Relaxed structures from a DFT study of atomic Al adsorbed on Al/Rh-terminated RhAl(110)

They can include metastable forms and reference structures, such as a clean host or a free molecule. Learned potentials proposed many of the starting structures, and made any amorphous part.

A slab (Al33Rh32), relaxed in rev-vdW-DF2 with the first 32 atoms held:
65
Lattice="10.3569 0 0 -3.4523 9.7646 0 0 0 22.5" pbc="T T F"
Rh 0.863 1.221 6
Al 3.452 1.221 6
Rh 6.042 1.221 6
Al 8.631 1.221 6
Al 0 3.662 6
Rh 2.589 3.662 6
Al 5.178 3.662 6
Rh 7.768 3.662 6
Rh -0.863 6.103 6
Al 1.726 6.103 6
Rh 4.315 6.103 6
Al 6.905 6.103 6
Al -1.726 8.544 6
Rh 0.863 8.544 6
Al 3.452 8.544 6
Rh 6.042 8.544 6
Al 0 0 8.114
Rh 2.589 0 8.114
Al 5.178 0 8.114
Rh 7.768 0 8.114
Rh -0.863 2.441 8.114
Al 1.726 2.441 8.114
Rh 4.315 2.441 8.114
Al 6.905 2.441 8.114
Al -1.726 4.882 8.114
Rh 0.863 4.882 8.114
Al 3.452 4.882 8.114
Rh 6.042 4.882 8.114
Rh -2.589 7.324 8.114
Al 0 7.324 8.114
Rh 2.589 7.324 8.114
Al 5.179 7.324 8.114
Rh 0.882 1.203 10.2
Rh 6.023 1.238 10.2
Al 8.631 1.221 10.243
Al -0.006 3.666 10.242
Rh 2.612 3.65 10.2
Al 5.194 3.683 10.241
Rh 7.765 3.663 10.182
Rh -0.865 6.105 10.182
Al 1.726 6.103 10.243
Rh 4.317 6.101 10.182
Al -1.741 8.523 10.241
Al 3.459 8.54 10.242
Rh 6.044 8.543 10.182
Rh 0.84 8.556 10.2
Al 3.452 1.221 10.264
Al 6.904 6.103 10.257
Rh 7.783 0 12.244
Rh 9.478 2.441 12.244
Rh 0.858 4.897 12.244
Rh 2.594 7.309 12.244
Rh 4.319 2.446 12.339
Al 1.655 2.492 12.348
Rh 6.037 4.877 12.263
Rh -2.585 7.329 12.263
Al 1.798 9.714 12.348
Rh -0.866 9.76 12.339
Al 6.918 2.447 12.47
Al -1.727 4.883 12.454
Al 3.453 4.896 12.47
Al -0.001 7.309 12.47
Al 5.18 7.323 12.454
Al 6.892 9.759 12.47
Al 3.454 1.22 14.193

A slab (Al33Rh32), relaxed in rev-vdW-DF2 with the first 32 atoms held:
65
Lattice="10.3569 0 0 -3.4523 9.7646 0 0 0 22.5" pbc="T T F"
Rh 0.863 1.221 6
Al 3.452 1.221 6
Rh 6.042 1.221 6
Al 8.631 1.221 6
Al 0 3.662 6
Rh 2.589 3.662 6
Al 5.178 3.662 6
Rh 7.768 3.662 6
Rh -0.863 6.103 6
Al 1.726 6.103 6
Rh 4.315 6.103 6
Al 6.905 6.103 6
Al -1.726 8.544 6
Rh 0.863 8.544 6
Al 3.452 8.544 6
Rh 6.042 8.544 6
Al 0 0 8.114
Rh 2.589 0 8.114
Al 5.178 0 8.114
Rh 7.768 0 8.114
Rh -0.863 2.441 8.114
Al 1.726 2.441 8.114
Rh 4.315 2.441 8.114
Al 6.905 2.441 8.114
Al -1.726 4.882 8.114
Rh 0.863 4.882 8.114
Al 3.452 4.882 8.114
Rh 6.042 4.882 8.114
Rh -2.589 7.324 8.114
Al 0 7.324 8.114
Rh 2.589 7.324 8.114
Al 5.179 7.324 8.114
Rh 0.863 1.221 10.189
Al 3.447 1.234 10.245
Rh 6.041 1.221 10.18
Al 8.636 1.208 10.245
Rh 7.75 3.637 10.158
Rh 2.563 3.68 10.208
Al 5.164 3.663 10.245
Rh -0.862 6.102 10.185
Rh 4.315 6.103 10.189
Al 3.466 8.543 10.245
Rh 6.066 8.526 10.209
Rh 0.88 8.569 10.158
Al 0.005 3.667 10.285
Al 1.723 6.096 10.285
Al 6.908 6.11 10.285
Al -1.732 8.538 10.285
Rh 4.295 2.456 12.247
Rh 4.334 9.752 12.247
Rh 2.587 0.049 12.26
Rh 9.494 2.396 12.259
Al 8.52 4.732 12.256
Rh 5.995 4.869 12.259
Rh 2.632 7.339 12.259
Al 0.105 7.478 12.257
Al 5.207 0.043 12.448
Al 6.874 2.401 12.448
Rh 0.771 4.948 12.399
Rh -2.502 7.262 12.393
Al 1.708 2.485 12.461
Al 3.405 4.884 12.461
Al 5.223 7.322 12.461
Al -3.436 9.723 12.461
Al -0.845 6.09 14.179
